Relaxed structures from a DFT study of H2 adsorbed on bare anatase TiO2(101)

They can include metastable forms and reference structures, such as a clean host or a free molecule. Learned potentials proposed many of the starting structures, and made any amorphous part.

A slab (H2O96Ti48), relaxed in r2SCAN+rVV10 with the first 36 atoms held:
146
Lattice="11.3252 0 0 0 10.2475 0 0 0 30" pbc="T T F"
O 3.773 1.525 5
O 7.548 1.525 5
O 11.323 1.525 5
O 1.885 6.649 5
O 5.661 6.649 5
O 9.436 6.649 5
O 1.886 3.627 5.66
O 5.661 3.627 5.66
O 9.436 3.627 5.66
O 3.773 8.751 5.66
O 7.548 8.751 5.66
O 11.323 8.751 5.66
Ti 3.774 3.12 5.878
Ti 7.549 3.12 5.878
Ti 11.324 3.12 5.878
Ti 1.886 8.243 5.878
Ti 5.661 8.243 5.878
Ti 9.436 8.243 5.878
Ti 3.773 0.345 6.408
Ti 7.548 0.345 6.408
Ti 11.323 0.345 6.408
O 3.773 5.083 6.402
O 7.548 5.083 6.402
O 11.323 5.083 6.402
Ti 1.885 5.469 6.408
Ti 5.66 5.469 6.408
Ti 9.435 5.469 6.408
O 1.886 10.207 6.402
O 5.661 10.207 6.402
O 9.436 10.207 6.402
O 3.773 2.171 7.378
O 7.549 2.171 7.378
O 11.324 2.171 7.378
O 1.886 7.295 7.378
O 5.661 7.295 7.378
O 9.436 7.295 7.378
O 1.886 5.039 8.453
O 5.66 5.039 8.451
O 9.436 5.039 8.451
O 3.773 10.164 8.451
O 7.548 10.164 8.45
O 11.324 10.164 8.451
Ti 3.773 1.669 9.321
Ti 7.548 1.669 9.321
Ti 11.324 1.669 9.321
Ti 1.886 6.79 9.322
Ti 5.661 6.792 9.322
Ti 9.436 6.792 9.322
O 1.886 2.069 9.371
O 5.661 2.069 9.37
O 9.436 2.069 9.37
O 3.773 7.192 9.37
O 7.548 7.192 9.37
O 11.324 7.192 9.37
O 3.773 3.564 9.945
O 7.548 3.564 9.944
O 11.324 3.564 9.945
O 1.886 8.688 9.942
O 5.661 8.688 9.942
O 9.436 8.688 9.942
Ti 1.886 3.949 9.995
Ti 5.661 3.95 9.99
Ti 9.436 3.95 9.99
Ti -0.001 9.073 9.989
Ti 3.773 9.073 9.989
Ti 7.549 9.074 9.989
O -0.001 0.608 10.844
O 3.772 0.608 10.844
O 7.548 0.607 10.843
O 1.886 5.729 10.846
O 5.661 5.731 10.844
O 9.436 5.731 10.844
O 1.886 3.522 11.967
O 5.659 3.525 11.96
O 9.438 3.526 11.96
O -0.001 8.649 11.957
O 3.773 8.649 11.957
O 7.548 8.649 11.958
Ti 3.772 0.185 12.811
Ti 7.548 0.184 12.811
Ti 11.324 0.185 12.811
Ti 1.886 5.302 12.816
Ti 5.661 5.308 12.813
Ti 9.436 5.308 12.813
O 1.886 0.571 12.863
O 5.66 0.571 12.859
O 9.436 0.571 12.859
O 3.773 5.692 12.86
O 7.548 5.693 12.86
O 11.324 5.692 12.86
O 3.773 2.063 13.444
O 7.548 2.066 13.431
O 11.323 2.063 13.443
O 1.886 7.187 13.435
O 5.661 7.188 13.433
O 9.436 7.188 13.434
Ti 1.886 2.463 13.499
Ti 5.661 2.466 13.483
Ti 9.435 2.466 13.483
Ti -0.001 7.587 13.479
Ti 3.772 7.587 13.479
Ti 7.548 7.59 13.481
O 3.773 9.341 14.348
O 7.548 9.342 14.349
O 11.324 9.341 14.348
O 1.886 4.219 14.357
O 5.66 4.221 14.352
O 9.437 4.22 14.352
O 1.885 1.965 15.448
O 5.671 1.97 15.428
O 9.425 1.97 15.428
O 3.774 7.09 15.427
O 7.548 7.09 15.429
O 11.323 7.09 15.427
Ti 1.886 3.793 16.401
Ti 5.66 3.798 16.395
Ti 9.437 3.798 16.395
O 3.772 4.187 16.393
O 7.548 4.188 16.391
O 11.324 4.187 16.392
Ti 3.775 8.925 16.382
Ti 7.548 8.917 16.393
Ti 11.322 8.925 16.383
O 1.886 9.315 16.386
O 5.663 9.308 16.382
O 9.434 9.308 16.382
Ti 5.665 1.02 16.926
Ti 9.432 1.02 16.925
Ti 0 6.147 16.929
Ti 3.772 6.147 16.929
Ti 7.548 6.143 16.93
Ti 1.886 1.016 16.959
O 3.782 0.519 17.135
O 11.314 0.519 17.136
O 7.548 0.511 17.157
O 1.886 5.641 17.156
O 5.659 5.641 17.154
O 9.437 5.641 17.154
O 1.885 2.627 17.818
O 5.659 2.619 17.802
O 9.437 2.619 17.802
O 7.548 7.743 17.803
O 0.004 7.752 17.799
O 3.766 7.752 17.798
H 1.907 9.918 19.115
H 1.864 0.372 19.375

A slab (H2O96Ti48), relaxed in r2SCAN+rVV10 with the first 36 atoms held:
146
Lattice="11.3252 0 0 0 10.2475 0 0 0 30" pbc="T T F"
O 3.773 1.525 5
O 7.548 1.525 5
O 11.323 1.525 5
O 1.885 6.649 5
O 5.661 6.649 5
O 9.436 6.649 5
O 1.886 3.627 5.66
O 5.661 3.627 5.66
O 9.436 3.627 5.66
O 3.773 8.751 5.66
O 7.548 8.751 5.66
O 11.323 8.751 5.66
Ti 3.774 3.12 5.878
Ti 7.549 3.12 5.878
Ti 11.324 3.12 5.878
Ti 1.886 8.243 5.878
Ti 5.661 8.243 5.878
Ti 9.436 8.243 5.878
Ti 3.773 0.345 6.408
Ti 7.548 0.345 6.408
Ti 11.323 0.345 6.408
O 3.773 5.083 6.402
O 7.548 5.083 6.402
O 11.323 5.083 6.402
Ti 1.885 5.469 6.408
Ti 5.66 5.469 6.408
Ti 9.435 5.469 6.408
O 1.886 10.207 6.402
O 5.661 10.207 6.402
O 9.436 10.207 6.402
O 3.773 2.171 7.378
O 7.549 2.171 7.378
O 11.324 2.171 7.378
O 1.886 7.295 7.378
O 5.661 7.295 7.378
O 9.436 7.295 7.378
O 1.886 5.04 8.45
O 5.661 5.041 8.451
O 9.436 5.041 8.451
O 3.774 10.163 8.451
O 7.548 10.162 8.453
O 11.323 10.163 8.451
Ti 3.773 1.669 9.321
Ti 7.548 1.666 9.322
Ti 11.323 1.669 9.322
Ti 1.886 6.793 9.321
Ti 5.661 6.793 9.321
Ti 9.436 6.793 9.321
O 1.886 2.069 9.37
O 5.661 2.068 9.371
O 9.436 2.068 9.371
O 3.774 7.193 9.37
O 7.548 7.193 9.371
O 11.323 7.193 9.37
O 3.773 3.565 9.942
O 7.548 3.564 9.941
O 11.323 3.565 9.942
O 1.886 8.688 9.945
O 5.661 8.688 9.945
O 9.436 8.688 9.945
Ti 5.661 3.95 9.989
Ti 9.435 3.95 9.989
Ti 1.886 3.95 9.989
Ti 3.774 9.074 9.991
Ti 7.548 9.073 9.996
Ti 11.323 9.074 9.991
O 3.773 0.608 10.844
O 7.548 0.606 10.846
O 11.324 0.608 10.844
O 1.886 5.731 10.843
O 5.662 5.732 10.845
O 9.435 5.732 10.845
O 1.886 3.526 11.958
O 5.662 3.526 11.957
O 9.435 3.526 11.958
O 3.775 8.65 11.961
O 7.548 8.646 11.968
O 11.322 8.65 11.961
Ti 3.773 0.185 12.814
Ti 7.548 0.179 12.816
Ti 11.324 0.185 12.814
Ti 1.886 5.309 12.811
Ti 5.662 5.31 12.811
Ti 9.435 5.31 12.811
O 1.886 0.57 12.861
O 5.661 0.57 12.861
O 9.435 0.57 12.861
O 3.774 5.696 12.86
O 7.548 5.696 12.864
O 11.323 5.696 12.86
O 3.773 2.066 13.434
O 7.548 2.064 13.435
O 11.324 2.066 13.433
O 1.886 7.19 13.431
O 5.661 7.187 13.444
O 9.436 7.187 13.444
Ti 1.886 2.467 13.482
Ti 5.662 2.464 13.48
Ti 9.435 2.464 13.48
Ti 3.773 7.59 13.484
Ti 7.548 7.588 13.5
Ti 11.324 7.59 13.484
O 1.886 4.22 14.349
O 5.661 4.218 14.348
O 9.436 4.218 14.348
O 3.775 9.345 14.352
O 7.548 9.344 14.358
O 11.322 9.345 14.352
O 1.886 1.967 15.43
O 5.66 1.967 15.428
O 9.437 1.968 15.428
O 0.009 7.096 15.429
O 3.763 7.096 15.429
O 7.548 7.091 15.45
Ti 1.886 3.795 16.393
Ti 5.66 3.803 16.383
Ti 9.437 3.803 16.383
O 0.001 4.186 16.383
O 3.771 4.186 16.383
O 7.548 4.194 16.387
Ti 3.774 8.923 16.396
Ti 7.549 8.919 16.401
Ti 11.323 8.923 16.396
O 1.886 9.313 16.392
O 5.662 9.313 16.394
O 9.435 9.313 16.394
Ti 1.886 1.021 16.931
Ti 5.662 1.026 16.931
Ti 9.435 1.026 16.931
Ti 0.003 6.145 16.927
Ti 3.769 6.145 16.927
Ti 7.548 6.143 16.962
O 5.652 5.644 17.137
O 9.445 5.644 17.137
O 3.774 0.519 17.155
O 7.549 0.52 17.156
O 11.323 0.519 17.156
O 1.886 5.636 17.159
O 1.886 2.622 17.804
O 5.667 2.63 17.799
O 9.43 2.63 17.799
O 3.775 7.745 17.803
O 11.322 7.745 17.803
O 7.549 7.754 17.82
H 7.549 4.815 19.106
H 7.547 5.516 19.37

A slab (H2O96Ti48), relaxed in r2SCAN+rVV10 with the first 36 atoms held:
146
Lattice="11.3252 0 0 0 10.2475 0 0 0 30" pbc="T T F"
O 3.773 1.525 5
O 7.548 1.525 5
O 11.323 1.525 5
O 1.885 6.649 5
O 5.661 6.649 5
O 9.436 6.649 5
O 1.886 3.627 5.66
O 5.661 3.627 5.66
O 9.436 3.627 5.66
O 3.773 8.751 5.66
O 7.548 8.751 5.66
O 11.323 8.751 5.66
Ti 3.774 3.12 5.878
Ti 7.549 3.12 5.878
Ti 11.324 3.12 5.878
Ti 1.886 8.243 5.878
Ti 5.661 8.243 5.878
Ti 9.436 8.243 5.878
Ti 3.773 0.345 6.408
Ti 7.548 0.345 6.408
Ti 11.323 0.345 6.408
O 3.773 5.083 6.402
O 7.548 5.083 6.402
O 11.323 5.083 6.402
Ti 1.885 5.469 6.408
Ti 5.66 5.469 6.408
Ti 9.435 5.469 6.408
O 1.886 10.207 6.402
O 5.661 10.207 6.402
O 9.436 10.207 6.402
O 3.773 2.171 7.378
O 7.549 2.171 7.378
O 11.324 2.171 7.378
O 1.886 7.295 7.378
O 5.661 7.295 7.378
O 9.436 7.295 7.378
O 1.886 5.04 8.451
O 5.661 5.04 8.451
O 9.436 5.04 8.451
O 3.773 10.163 8.451
O 7.548 10.163 8.451
O 11.323 10.163 8.451
Ti 3.773 1.668 9.322
Ti 7.548 1.668 9.322
Ti 11.324 1.668 9.322
Ti 1.886 6.792 9.322
Ti 5.661 6.792 9.322
Ti 9.436 6.792 9.322
O 1.886 2.069 9.371
O 5.661 2.069 9.371
O 9.436 2.069 9.371
O 3.773 7.192 9.37
O 7.548 7.192 9.371
O 11.324 7.192 9.371
O 3.773 3.564 9.943
O 7.548 3.564 9.943
O 11.323 3.564 9.943
O 1.886 8.688 9.943
O 5.661 8.688 9.943
O 9.436 8.688 9.943
Ti 1.886 3.95 9.99
Ti 5.661 3.95 9.99
Ti 9.436 3.95 9.99
Ti 3.773 9.074 9.99
Ti 7.548 9.074 9.99
Ti 11.324 9.074 9.99
O 3.774 0.607 10.845
O 7.548 0.607 10.845
O 11.324 0.607 10.845
O 1.886 5.731 10.845
O 5.661 5.731 10.845
O 9.436 5.731 10.845
O 1.886 3.524 11.96
O 5.661 3.525 11.96
O 9.436 3.524 11.96
O 3.773 8.648 11.96
O 7.548 8.648 11.96
O 11.324 8.648 11.96
Ti 3.774 0.183 12.813
Ti 7.548 0.183 12.813
Ti 11.324 0.183 12.813
Ti 1.886 5.307 12.813
Ti 5.661 5.307 12.814
Ti 9.436 5.307 12.813
O 1.886 0.57 12.861
O 5.661 0.569 12.861
O 9.436 0.57 12.861
O 3.773 5.693 12.861
O 7.548 5.693 12.861
O 11.324 5.693 12.86
O 3.774 2.064 13.435
O 7.548 2.064 13.435
O 11.324 2.063 13.438
O 1.886 7.187 13.436
O 5.661 7.187 13.437
O 9.436 7.187 13.436
Ti 1.886 2.464 13.484
Ti 5.661 2.465 13.484
Ti 9.436 2.464 13.484
Ti 3.773 7.588 13.484
Ti 7.548 7.588 13.484
Ti 11.324 7.588 13.483
O 1.886 4.218 14.352
O 5.661 4.218 14.352
O 9.436 4.218 14.352
O 3.773 9.341 14.352
O 7.549 9.341 14.352
O 11.324 9.341 14.351
O 1.89 1.965 15.431
O 5.661 1.965 15.431
O 9.432 1.965 15.431
O 3.773 7.088 15.431
O 7.549 7.088 15.431
O 11.324 7.088 15.43
Ti 1.886 3.795 16.394
Ti 5.661 3.794 16.395
Ti 9.436 3.795 16.394
O 3.773 4.183 16.39
O 7.549 4.184 16.39
O 11.324 4.185 16.388
Ti 3.774 8.918 16.395
Ti 7.548 8.918 16.395
Ti 11.324 8.918 16.393
O 1.887 9.307 16.39
O 5.661 9.308 16.389
O 9.435 9.307 16.39
Ti 1.886 1.017 16.931
Ti 5.661 1.017 16.931
Ti 9.436 1.017 16.931
Ti 3.774 6.141 16.931
Ti 7.548 6.141 16.931
Ti 11.324 6.142 16.931
O 11.324 0.514 17.144
O 3.774 0.512 17.155
O 7.548 0.512 17.155
O 1.886 5.636 17.154
O 5.661 5.636 17.154
O 9.436 5.636 17.154
O 1.882 2.619 17.804
O 5.661 2.618 17.804
O 9.44 2.619 17.804
O 3.774 7.742 17.804
O 7.548 7.742 17.804
O 11.324 7.743 17.803
H 0.007 1.676 19.874
H 0.007 1.138 20.387
